Relaxed structures from a DFT study of these cases:
- a 2-atom Rh cluster on bare wurtzite ZnO(10-10)
- a single Rh adatom on bare wurtzite ZnO(10-10)
- a 3-atom Rh cluster on bare wurtzite ZnO(10-10)
- a 4-atom Rh cluster on bare wurtzite ZnO(10-10)
- a 5-atom Rh cluster on bare wurtzite ZnO(10-10)
- a 6-atom Rh cluster on bare wurtzite ZnO(10-10)

They can include metastable forms and reference structures, such as a clean host or a free molecule. Learned potentials proposed many of the starting structures, and made any amorphous part.

A slab (O64Rh6Zn64, net moment 6 μB), relaxed in r2SCAN+rVV10 with the first 64 atoms held:
134
Lattice="12.9027 0 0 0 10.3924 0 0 0 27.8" pbc="T T F"
O 1.607 1.972 2
O 4.833 1.972 2
O 8.059 1.972 2
O 11.284 1.972 2
O 1.607 7.168 2
O 4.833 7.168 2
O 8.059 7.168 2
O 11.284 7.168 2
Zn 1.607 0.163 2.344
Zn 4.833 0.163 2.344
Zn 8.059 0.163 2.344
Zn 11.284 0.163 2.344
Zn 1.607 5.359 2.344
Zn 4.833 5.359 2.344
Zn 8.059 5.359 2.344
Zn 11.284 5.359 2.344
Zn 3.22 2.578 2.815
Zn 6.446 2.578 2.815
Zn 9.671 2.578 2.815
Zn 12.897 2.578 2.815
Zn 3.22 7.774 2.815
Zn 6.446 7.774 2.815
Zn 9.671 7.774 2.815
Zn 12.897 7.774 2.815
O 3.22 4.541 2.964
O 6.446 4.541 2.964
O 9.671 4.541 2.964
O 12.897 4.541 2.964
O 3.22 9.737 2.964
O 6.446 9.737 2.964
O 9.671 9.737 2.964
O 12.897 9.737 2.964
O 3.22 1.941 4.765
O 6.446 1.941 4.765
O 9.671 1.941 4.765
O 12.897 1.941 4.765
O 3.22 7.137 4.765
O 6.446 7.137 4.765
O 9.671 7.137 4.765
O 12.897 7.137 4.765
Zn 3.22 5.179 4.878
Zn 6.446 5.179 4.878
Zn 9.671 5.179 4.878
Zn 12.897 5.179 4.878
Zn 3.22 10.376 4.878
Zn 6.446 10.376 4.878
Zn 9.671 10.376 4.878
Zn 12.897 10.376 4.878
Zn 1.607 2.556 5.675
Zn 4.833 2.556 5.675
Zn 8.059 2.556 5.675
Zn 11.284 2.556 5.675
Zn 1.607 7.752 5.675
Zn 4.833 7.752 5.675
Zn 8.059 7.752 5.675
Zn 11.284 7.752 5.675
O 1.607 4.53 5.758
O 4.833 4.53 5.758
O 8.059 4.53 5.758
O 11.284 4.53 5.758
O 1.607 9.726 5.758
O 4.833 9.726 5.758
O 8.059 9.726 5.758
O 11.284 9.726 5.758
O 1.623 7.119 7.526
O 11.268 7.119 7.526
O 1.609 1.941 7.568
O 4.83 1.925 7.571
O 8.062 1.925 7.571
O 11.282 1.941 7.569
Zn 4.828 5.149 7.646
Zn 8.063 5.149 7.647
Zn 1.603 5.153 7.635
Zn 11.288 5.153 7.635
O 4.838 7.121 7.557
O 8.053 7.121 7.557
Zn 4.837 10.337 7.65
Zn 8.055 10.337 7.65
Zn 1.623 10.364 7.628
Zn 11.268 10.364 7.628
Zn 12.897 7.854 8.315
Zn 6.446 2.576 8.447
Zn 3.216 7.79 8.423
Zn 9.675 7.789 8.423
Zn 12.897 2.524 8.473
Zn 3.222 2.554 8.466
Zn 9.67 2.555 8.466
Zn 6.445 7.745 8.469
O 3.204 4.516 8.574
O 6.446 4.536 8.574
O 9.688 4.517 8.576
O 12.897 4.486 8.562
O 6.446 9.712 8.568
O 3.209 9.752 8.584
O 9.682 9.751 8.584
O 12.897 9.805 8.563
O 12.897 7.14 10.093
O 3.254 7.124 10.282
O 9.637 7.124 10.283
O 3.177 1.923 10.405
O 6.446 1.909 10.359
O 9.716 1.922 10.405
O 12.897 1.938 10.436
Zn 12.897 5.225 10.397
O 6.446 7.121 10.398
Zn 3.271 5.183 10.473
Zn 6.446 5.153 10.533
Zn 9.62 5.183 10.476
Zn 3.185 10.32 10.536
Zn 6.445 10.331 10.513
Zn 9.708 10.319 10.536
Zn 12.898 10.308 10.51
Zn 4.832 2.703 10.992
Zn 8.06 2.701 10.992
Zn 1.603 2.768 11.049
Zn 11.289 2.768 11.049
Zn 4.818 7.939 11.01
Zn 8.072 7.942 11.008
Zn 1.573 7.669 11.101
Zn 11.318 7.667 11.102
O 4.825 4.517 11.343
O 8.066 4.514 11.343
O 4.82 9.758 11.344
O 8.072 9.759 11.343
O 1.599 4.619 11.399
O 11.292 4.619 11.4
O 1.584 9.674 11.403
O 11.309 9.673 11.403
Rh 1.202 6.01 13.047
Rh 11.697 6.009 13.049
Rh 1.184 8.623 13.302
Rh 11.71 8.622 13.303
Rh 1.155 7.135 15.179
Rh 11.738 7.134 15.179

A slab (O64Rh6Zn64, net moment 6 μB), relaxed in r2SCAN+rVV10 with the first 64 atoms held:
134
Lattice="12.9027 0 0 0 10.3924 0 0 0 27.8" pbc="T T F"
O 1.607 1.972 2
O 4.833 1.972 2
O 8.059 1.972 2
O 11.284 1.972 2
O 1.607 7.168 2
O 4.833 7.168 2
O 8.059 7.168 2
O 11.284 7.168 2
Zn 1.607 0.163 2.344
Zn 4.833 0.163 2.344
Zn 8.059 0.163 2.344
Zn 11.284 0.163 2.344
Zn 1.607 5.359 2.344
Zn 4.833 5.359 2.344
Zn 8.059 5.359 2.344
Zn 11.284 5.359 2.344
Zn 3.22 2.578 2.815
Zn 6.446 2.578 2.815
Zn 9.671 2.578 2.815
Zn 12.897 2.578 2.815
Zn 3.22 7.774 2.815
Zn 6.446 7.774 2.815
Zn 9.671 7.774 2.815
Zn 12.897 7.774 2.815
O 3.22 4.541 2.964
O 6.446 4.541 2.964
O 9.671 4.541 2.964
O 12.897 4.541 2.964
O 3.22 9.737 2.964
O 6.446 9.737 2.964
O 9.671 9.737 2.964
O 12.897 9.737 2.964
O 3.22 1.941 4.765
O 6.446 1.941 4.765
O 9.671 1.941 4.765
O 12.897 1.941 4.765
O 3.22 7.137 4.765
O 6.446 7.137 4.765
O 9.671 7.137 4.765
O 12.897 7.137 4.765
Zn 3.22 5.179 4.878
Zn 6.446 5.179 4.878
Zn 9.671 5.179 4.878
Zn 12.897 5.179 4.878
Zn 3.22 10.376 4.878
Zn 6.446 10.376 4.878
Zn 9.671 10.376 4.878
Zn 12.897 10.376 4.878
Zn 1.607 2.556 5.675
Zn 4.833 2.556 5.675
Zn 8.059 2.556 5.675
Zn 11.284 2.556 5.675
Zn 1.607 7.752 5.675
Zn 4.833 7.752 5.675
Zn 8.059 7.752 5.675
Zn 11.284 7.752 5.675
O 1.607 4.53 5.758
O 4.833 4.53 5.758
O 8.059 4.53 5.758
O 11.284 4.53 5.758
O 1.607 9.726 5.758
O 4.833 9.726 5.758
O 8.059 9.726 5.758
O 11.284 9.726 5.758
O 1.658 7.121 7.526
O 8.032 7.104 7.531
O 11.28 7.121 7.519
O 1.614 1.942 7.566
O 4.819 1.917 7.566
O 8.039 1.925 7.56
O 11.289 1.944 7.565
Zn 8.049 5.142 7.649
Zn 1.612 5.156 7.638
Zn 11.282 5.157 7.643
O 4.873 7.134 7.584
Zn 8.022 10.337 7.643
Zn 1.633 10.364 7.631
Zn 11.279 10.367 7.625
Zn 4.836 5.163 7.655
Zn 4.829 10.323 7.659
Zn 0.015 7.849 8.289
Zn 9.656 2.548 8.44
Zn 9.642 7.794 8.383
Zn 0 2.532 8.466
Zn 3.224 2.557 8.474
Zn 6.43 2.573 8.454
Zn 3.246 7.78 8.457
O 9.672 9.753 8.514
O 0.001 4.492 8.56
O 3.208 4.522 8.588
O 6.44 4.532 8.591
O 9.678 4.502 8.552
Zn 6.499 7.725 8.569
O 3.201 9.745 8.601
O 6.432 9.696 8.559
O 0.001 9.798 8.556
O 0.05 7.14 10.073
O 9.638 7.118 10.19
O 6.423 1.862 10.345
O 3.285 7.13 10.337
O 0.004 1.928 10.424
O 3.167 1.915 10.408
O 9.683 1.879 10.353
Zn 0.002 5.224 10.403
Zn 3.273 5.182 10.499
Zn 9.569 5.202 10.451
O 6.562 7.131 10.488
Zn 0.006 10.3 10.504
Zn 6.45 10.266 10.519
Zn 9.627 10.272 10.458
Zn 6.464 5.174 10.569
Zn 3.177 10.306 10.564
Zn 11.316 7.69 10.928
Zn 8.039 2.65 10.972
Zn 4.835 2.689 10.982
Zn 11.256 2.703 10.988
Zn 4.91 7.914 11.021
Zn 1.599 2.774 11.051
Zn 1.605 7.682 11.139
O 4.833 4.5 11.342
O 8.068 4.454 11.344
O 11.265 4.554 11.311
O 4.806 9.735 11.35
O 8.058 9.695 11.312
O 11.262 9.686 11.306
O 1.601 4.616 11.432
O 1.569 9.673 11.446
Zn 8.253 7.804 11.487
Rh 11.429 5.958 12.914
Rh 0.934 6.02 13.004
Rh 11.362 8.617 13.191
Rh 0.851 8.611 13.275
Rh 9.489 7.162 13.649
Rh 12.495 7.129 14.844

A slab (O64Rh6Zn64, net moment 4 μB), relaxed in r2SCAN+rVV10 with the first 64 atoms held:
134
Lattice="12.9027 0 0 0 10.3924 0 0 0 27.8" pbc="T T F"
O 1.607 1.972 2
O 4.833 1.972 2
O 8.059 1.972 2
O 11.284 1.972 2
O 1.607 7.168 2
O 4.833 7.168 2
O 8.059 7.168 2
O 11.284 7.168 2
Zn 1.607 0.163 2.344
Zn 4.833 0.163 2.344
Zn 8.059 0.163 2.344
Zn 11.284 0.163 2.344
Zn 1.607 5.359 2.344
Zn 4.833 5.359 2.344
Zn 8.059 5.359 2.344
Zn 11.284 5.359 2.344
Zn 3.22 2.578 2.815
Zn 6.446 2.578 2.815
Zn 9.671 2.578 2.815
Zn 12.897 2.578 2.815
Zn 3.22 7.774 2.815
Zn 6.446 7.774 2.815
Zn 9.671 7.774 2.815
Zn 12.897 7.774 2.815
O 3.22 4.541 2.964
O 6.446 4.541 2.964
O 9.671 4.541 2.964
O 12.897 4.541 2.964
O 3.22 9.737 2.964
O 6.446 9.737 2.964
O 9.671 9.737 2.964
O 12.897 9.737 2.964
O 3.22 1.941 4.765
O 6.446 1.941 4.765
O 9.671 1.941 4.765
O 12.897 1.941 4.765
O 3.22 7.137 4.765
O 6.446 7.137 4.765
O 9.671 7.137 4.765
O 12.897 7.137 4.765
Zn 3.22 5.179 4.878
Zn 6.446 5.179 4.878
Zn 9.671 5.179 4.878
Zn 12.897 5.179 4.878
Zn 3.22 10.376 4.878
Zn 6.446 10.376 4.878
Zn 9.671 10.376 4.878
Zn 12.897 10.376 4.878
Zn 1.607 2.556 5.675
Zn 4.833 2.556 5.675
Zn 8.059 2.556 5.675
Zn 11.284 2.556 5.675
Zn 1.607 7.752 5.675
Zn 4.833 7.752 5.675
Zn 8.059 7.752 5.675
Zn 11.284 7.752 5.675
O 1.607 4.53 5.758
O 4.833 4.53 5.758
O 8.059 4.53 5.758
O 11.284 4.53 5.758
O 1.607 9.726 5.758
O 4.833 9.726 5.758
O 8.059 9.726 5.758
O 11.284 9.726 5.758
O 1.618 1.921 7.545
O 8.054 1.911 7.545
O 11.283 1.922 7.548
O 1.616 7.13 7.536
O 11.271 7.12 7.515
O 4.83 1.928 7.569
Zn 1.606 5.164 7.637
Zn 8.056 5.16 7.646
Zn 11.293 5.161 7.63
O 4.833 7.12 7.563
O 8.066 7.133 7.564
Zn 1.599 10.348 7.643
Zn 11.267 10.35 7.635
Zn 4.827 5.143 7.652
Zn 4.84 10.341 7.652
Zn 8.075 10.329 7.657
Zn 12.896 2.543 8.44
Zn 6.455 2.557 8.447
Zn 9.673 2.579 8.428
Zn 3.209 7.787 8.44
Zn 12.88 7.803 8.38
Zn 3.212 2.546 8.463
O 9.684 4.537 8.546
O 12.9 4.499 8.536
Zn 9.702 7.744 8.475
Zn 6.451 7.758 8.457
O 3.201 4.514 8.578
O 6.447 4.522 8.57
O 3.21 9.749 8.573
O 6.453 9.722 8.567
O 9.695 9.714 8.607
O 12.876 9.759 8.591
O 12.842 7.034 10.129
O 9.579 1.945 10.28
O 0.115 1.954 10.313
O 9.71 7.045 10.315
O 3.233 7.125 10.312
O 3.204 1.925 10.398
O 6.443 1.897 10.363
Zn 12.831 5.091 10.427
O 6.452 7.128 10.377
Zn 9.697 5.075 10.483
Zn 3.256 5.181 10.484
Zn 6.446 5.167 10.522
Zn 0.012 10.345 10.495
Zn 3.2 10.329 10.523
Zn 6.477 10.318 10.53
Zn 9.65 10.36 10.51
Zn 4.844 2.713 10.985
Zn 1.632 2.793 11.042
Zn 8.032 2.77 10.976
Zn 8.132 7.85 10.999
Zn 4.824 7.945 10.973
Zn 1.522 7.601 11.128
Zn 11.285 2.278 11.216
O 11.279 4.206 11.341
O 4.828 4.527 11.332
O 1.593 9.637 11.331
O 8.089 9.67 11.341
O 4.83 9.755 11.332
O 1.601 4.631 11.43
O 8.068 4.574 11.359
Zn 11.36 7.446 11.358
O 11.278 0.296 11.597
Rh 11.501 5.546 12.915
Rh 11.523 9.199 12.959
Rh 0.964 5.98 13.062
Rh 0.941 8.752 13.193
Rh 11.148 7.336 14.424
Rh 0.515 7.294 15.023

A slab (O64Rh6Zn64, net moment 4 μB), relaxed in PBEsol with the first 64 atoms held:
134
Lattice="12.9027 0 0 0 10.3924 0 0 0 27.8" pbc="T T F"
O 1.607 1.972 2
O 4.833 1.972 2
O 8.059 1.972 2
O 11.284 1.972 2
O 1.607 7.168 2
O 4.833 7.168 2
O 8.059 7.168 2
O 11.284 7.168 2
Zn 1.607 0.163 2.344
Zn 4.833 0.163 2.344
Zn 8.059 0.163 2.344
Zn 11.284 0.163 2.344
Zn 1.607 5.359 2.344
Zn 4.833 5.359 2.344
Zn 8.059 5.359 2.344
Zn 11.284 5.359 2.344
Zn 3.22 2.578 2.815
Zn 6.446 2.578 2.815
Zn 9.671 2.578 2.815
Zn 12.897 2.578 2.815
Zn 3.22 7.774 2.815
Zn 6.446 7.774 2.815
Zn 9.671 7.774 2.815
Zn 12.897 7.774 2.815
O 3.22 4.541 2.964
O 6.446 4.541 2.964
O 9.671 4.541 2.964
O 12.897 4.541 2.964
O 3.22 9.737 2.964
O 6.446 9.737 2.964
O 9.671 9.737 2.964
O 12.897 9.737 2.964
O 3.22 1.941 4.765
O 6.446 1.941 4.765
O 9.671 1.941 4.765
O 12.897 1.941 4.765
O 3.22 7.137 4.765
O 6.446 7.137 4.765
O 9.671 7.137 4.765
O 12.897 7.137 4.765
Zn 3.22 5.179 4.878
Zn 6.446 5.179 4.878
Zn 9.671 5.179 4.878
Zn 12.897 5.179 4.878
Zn 3.22 10.376 4.878
Zn 6.446 10.376 4.878
Zn 9.671 10.376 4.878
Zn 12.897 10.376 4.878
Zn 1.607 2.556 5.675
Zn 4.833 2.556 5.675
Zn 8.059 2.556 5.675
Zn 11.284 2.556 5.675
Zn 1.607 7.752 5.675
Zn 4.833 7.752 5.675
Zn 8.059 7.752 5.675
Zn 11.284 7.752 5.675
O 1.607 4.53 5.758
O 4.833 4.53 5.758
O 8.059 4.53 5.758
O 11.284 4.53 5.758
O 1.607 9.726 5.758
O 4.833 9.726 5.758
O 8.059 9.726 5.758
O 11.284 9.726 5.758
O 1.621 1.928 7.537
O 11.27 1.928 7.537
O 4.822 1.932 7.576
O 8.07 1.932 7.576
Zn 1.647 5.186 7.601
Zn 4.853 5.167 7.634
Zn 8.039 5.167 7.634
Zn 11.244 5.186 7.6
O 4.81 7.147 7.589
O 8.081 7.147 7.589
O 1.602 7.153 7.57
O 11.289 7.153 7.57
Zn 1.605 10.359 7.639
Zn 11.286 10.359 7.639
Zn 4.824 10.345 7.659
Zn 8.067 10.346 7.659
Zn 12.897 2.564 8.428
O 12.897 4.532 8.402
Zn 3.192 2.556 8.496
Zn 6.446 2.57 8.458
Zn 9.699 2.556 8.496
O 3.233 4.532 8.532
O 9.659 4.532 8.533
Zn 3.183 7.778 8.526
Zn 6.446 7.768 8.468
Zn 9.709 7.779 8.526
Zn 12.897 7.799 8.5
O 6.446 4.538 8.576
O 3.198 9.744 8.602
O 6.446 9.732 8.575
O 9.693 9.744 8.602
O 12.897 9.754 8.591
O 12.897 1.87 10.226
Zn 12.897 5.277 10.184
O 3.163 1.906 10.39
O 6.446 1.931 10.384
O 9.728 1.906 10.39
Zn 3.321 5.197 10.411
Zn 9.571 5.197 10.411
O 6.446 7.115 10.398
O 3.176 7.154 10.435
O 9.715 7.154 10.435
O 12.896 7.221 10.374
Zn 6.446 5.139 10.545
Zn 3.19 10.321 10.531
Zn 9.701 10.321 10.531
Zn 12.897 10.28 10.498
Zn 6.446 10.356 10.534
Zn 4.791 2.708 10.973
Zn 8.1 2.708 10.973
O 1.593 4.491 11.023
O 11.3 4.492 11.025
Zn 4.822 7.949 10.994
Zn 8.069 7.949 10.994
Zn 1.508 2.51 11.321
Zn 11.384 2.51 11.322
O 4.824 4.523 11.352
O 8.068 4.523 11.352
O 4.821 9.761 11.36
O 8.07 9.761 11.36
O 1.622 9.6 11.54
O 11.268 9.6 11.539
Zn 1.562 7.597 11.558
Zn 11.328 7.596 11.558
Rh 1.187 5.178 12.795
Rh 11.694 5.179 12.798
Rh 1.136 0.609 12.99
Rh 11.752 0.608 12.991
Rh 1.149 2.915 13.811
Rh 11.736 2.914 13.812

A slab (O64Rh6Zn64, net moment 4 μB), relaxed in rev-vdW-DF2 with the first 64 atoms held:
134
Lattice="12.9027 0 0 0 10.3924 0 0 0 27.8" pbc="T T F"
O 1.607 1.972 2
O 4.833 1.972 2
O 8.059 1.972 2
O 11.284 1.972 2
O 1.607 7.168 2
O 4.833 7.168 2
O 8.059 7.168 2
O 11.284 7.168 2
Zn 1.607 0.163 2.344
Zn 4.833 0.163 2.344
Zn 8.059 0.163 2.344
Zn 11.284 0.163 2.344
Zn 1.607 5.359 2.344
Zn 4.833 5.359 2.344
Zn 8.059 5.359 2.344
Zn 11.284 5.359 2.344
Zn 3.22 2.578 2.815
Zn 6.446 2.578 2.815
Zn 9.671 2.578 2.815
Zn 12.897 2.578 2.815
Zn 3.22 7.774 2.815
Zn 6.446 7.774 2.815
Zn 9.671 7.774 2.815
Zn 12.897 7.774 2.815
O 3.22 4.541 2.964
O 6.446 4.541 2.964
O 9.671 4.541 2.964
O 12.897 4.541 2.964
O 3.22 9.737 2.964
O 6.446 9.737 2.964
O 9.671 9.737 2.964
O 12.897 9.737 2.964
O 3.22 1.941 4.765
O 6.446 1.941 4.765
O 9.671 1.941 4.765
O 12.897 1.941 4.765
O 3.22 7.137 4.765
O 6.446 7.137 4.765
O 9.671 7.137 4.765
O 12.897 7.137 4.765
Zn 3.22 5.179 4.878
Zn 6.446 5.179 4.878
Zn 9.671 5.179 4.878
Zn 12.897 5.179 4.878
Zn 3.22 10.376 4.878
Zn 6.446 10.376 4.878
Zn 9.671 10.376 4.878
Zn 12.897 10.376 4.878
Zn 1.607 2.556 5.675
Zn 4.833 2.556 5.675
Zn 8.059 2.556 5.675
Zn 11.284 2.556 5.675
Zn 1.607 7.752 5.675
Zn 4.833 7.752 5.675
Zn 8.059 7.752 5.675
Zn 11.284 7.752 5.675
O 1.607 4.53 5.758
O 4.833 4.53 5.758
O 8.059 4.53 5.758
O 11.284 4.53 5.758
O 1.607 9.726 5.758
O 4.833 9.726 5.758
O 8.059 9.726 5.758
O 11.284 9.726 5.758
O 1.618 1.93 7.561
O 4.822 1.936 7.6
O 8.069 1.936 7.6
O 11.273 1.93 7.561
Zn 1.646 5.173 7.623
Zn 11.245 5.174 7.623
O 4.812 7.147 7.611
O 8.079 7.147 7.611
O 1.602 7.152 7.59
O 11.289 7.152 7.59
Zn 4.853 5.157 7.66
Zn 8.038 5.157 7.66
Zn 1.609 10.349 7.66
Zn 4.828 10.339 7.683
Zn 8.063 10.339 7.683
Zn 11.283 10.349 7.66
Zn 12.897 2.542 8.501
Zn 6.446 2.561 8.52
O 12.897 4.524 8.458
Zn 6.446 7.756 8.53
Zn 3.19 2.543 8.556
Zn 9.701 2.542 8.556
O 3.231 4.532 8.591
O 6.446 4.543 8.643
O 9.661 4.531 8.591
Zn 3.183 7.765 8.581
Zn 9.709 7.765 8.581
Zn 12.897 7.782 8.558
O 6.446 9.734 8.639
O 12.897 9.75 8.632
O 3.201 9.744 8.653
O 9.69 9.744 8.653
O 12.897 1.869 10.327
Zn 12.897 5.261 10.253
O 3.156 1.91 10.47
O 6.446 1.937 10.464
O 9.736 1.91 10.47
Zn 3.312 5.184 10.485
Zn 9.579 5.184 10.485
O 6.446 7.118 10.479
O 3.171 7.154 10.507
O 9.72 7.154 10.506
O 12.897 7.213 10.451
Zn 6.446 5.131 10.635
Zn 3.192 10.313 10.596
Zn 6.446 10.349 10.617
Zn 9.699 10.313 10.596
Zn 12.897 10.268 10.552
Zn 4.786 2.69 11.122
Zn 8.105 2.69 11.122
Zn 4.816 7.929 11.142
Zn 8.075 7.929 11.142
O 1.579 4.499 11.158
O 11.314 4.5 11.16
Zn 1.507 2.505 11.452
Zn 11.384 2.505 11.453
O 4.814 4.526 11.471
O 8.078 4.526 11.472
O 4.817 9.762 11.476
O 8.075 9.762 11.476
O 1.613 9.611 11.622
O 11.278 9.61 11.622
Zn 1.56 7.595 11.671
Zn 11.331 7.595 11.671
Rh 1.194 5.208 12.949
Rh 11.688 5.209 12.951
Rh 1.147 0.582 13.139
Rh 11.741 0.581 13.139
Rh 1.164 2.91 13.973
Rh 11.721 2.909 13.974

A slab (O64Rh6Zn64, net moment 5.7 μB), relaxed in PBEsol with the first 64 atoms held:
134
Lattice="12.9027 0 0 0 10.3924 0 0 0 27.8" pbc="T T F"
O 1.607 1.972 2
O 4.833 1.972 2
O 8.059 1.972 2
O 11.284 1.972 2
O 1.607 7.168 2
O 4.833 7.168 2
O 8.059 7.168 2
O 11.284 7.168 2
Zn 1.607 0.163 2.344
Zn 4.833 0.163 2.344
Zn 8.059 0.163 2.344
Zn 11.284 0.163 2.344
Zn 1.607 5.359 2.344
Zn 4.833 5.359 2.344
Zn 8.059 5.359 2.344
Zn 11.284 5.359 2.344
Zn 3.22 2.578 2.815
Zn 6.446 2.578 2.815
Zn 9.671 2.578 2.815
Zn 12.897 2.578 2.815
Zn 3.22 7.774 2.815
Zn 6.446 7.774 2.815
Zn 9.671 7.774 2.815
Zn 12.897 7.774 2.815
O 3.22 4.541 2.964
O 6.446 4.541 2.964
O 9.671 4.541 2.964
O 12.897 4.541 2.964
O 3.22 9.737 2.964
O 6.446 9.737 2.964
O 9.671 9.737 2.964
O 12.897 9.737 2.964
O 3.22 1.941 4.765
O 6.446 1.941 4.765
O 9.671 1.941 4.765
O 12.897 1.941 4.765
O 3.22 7.137 4.765
O 6.446 7.137 4.765
O 9.671 7.137 4.765
O 12.897 7.137 4.765
Zn 3.22 5.179 4.878
Zn 6.446 5.179 4.878
Zn 9.671 5.179 4.878
Zn 12.897 5.179 4.878
Zn 3.22 10.376 4.878
Zn 6.446 10.376 4.878
Zn 9.671 10.376 4.878
Zn 12.897 10.376 4.878
Zn 1.607 2.556 5.675
Zn 4.833 2.556 5.675
Zn 8.059 2.556 5.675
Zn 11.284 2.556 5.675
Zn 1.607 7.752 5.675
Zn 4.833 7.752 5.675
Zn 8.059 7.752 5.675
Zn 11.284 7.752 5.675
O 1.607 4.53 5.758
O 4.833 4.53 5.758
O 8.059 4.53 5.758
O 11.284 4.53 5.758
O 1.607 9.726 5.758
O 4.833 9.726 5.758
O 8.059 9.726 5.758
O 11.284 9.726 5.758
O 1.626 7.12 7.533
O 11.265 7.12 7.533
O 1.607 1.944 7.579
O 4.828 1.926 7.58
O 8.063 1.926 7.58
O 11.284 1.944 7.579
Zn 4.83 5.145 7.647
Zn 8.061 5.145 7.647
Zn 1.603 5.152 7.634
Zn 11.288 5.152 7.634
O 4.837 7.12 7.562
O 8.054 7.12 7.562
Zn 1.622 10.367 7.63
Zn 11.269 10.367 7.63
Zn 4.836 10.338 7.653
Zn 8.056 10.338 7.653
Zn 12.897 7.866 8.296
Zn 3.22 7.797 8.421
Zn 9.671 7.797 8.421
Zn 12.897 2.528 8.488
Zn 3.221 2.556 8.477
Zn 6.446 2.578 8.455
Zn 9.67 2.556 8.477
Zn 6.446 7.75 8.466
O 3.202 4.521 8.592
O 6.446 4.539 8.591
O 9.69 4.521 8.592
O 12.897 4.494 8.586
O 6.446 9.717 8.587
O 3.205 9.759 8.61
O 9.686 9.759 8.61
O 12.897 9.813 8.593
O 12.897 7.148 10.083
O 3.259 7.132 10.297
O 9.632 7.132 10.297
O 3.172 1.932 10.433
O 6.446 1.913 10.379
O 9.719 1.932 10.433
Zn 12.897 5.234 10.41
O 6.446 7.119 10.402
O 12.897 1.954 10.472
Zn 3.288 5.19 10.479
Zn 9.603 5.19 10.479
Zn 6.445 10.341 10.534
Zn 12.897 10.326 10.531
Zn 6.446 5.154 10.55
Zn 3.188 10.332 10.558
Zn 9.703 10.332 10.558
Zn 4.834 2.727 10.991
Zn 8.057 2.726 10.991
Zn 4.831 7.971 10.983
Zn 8.06 7.971 10.983
Zn 1.605 2.801 11.06
Zn 11.286 2.801 11.06
Zn 1.573 7.685 11.066
Zn 11.318 7.685 11.067
O 4.826 4.533 11.384
O 8.065 4.532 11.384
O 4.818 9.773 11.384
O 8.073 9.774 11.384
O 1.611 4.657 11.457
O 11.281 4.657 11.457
O 1.582 9.682 11.462
O 11.31 9.682 11.463
Rh 1.183 6.033 13.028
Rh 11.706 6.033 13.027
Rh 1.172 8.613 13.285
Rh 11.721 8.613 13.285
Rh 1.156 7.131 15.162
Rh 11.744 7.13 15.161
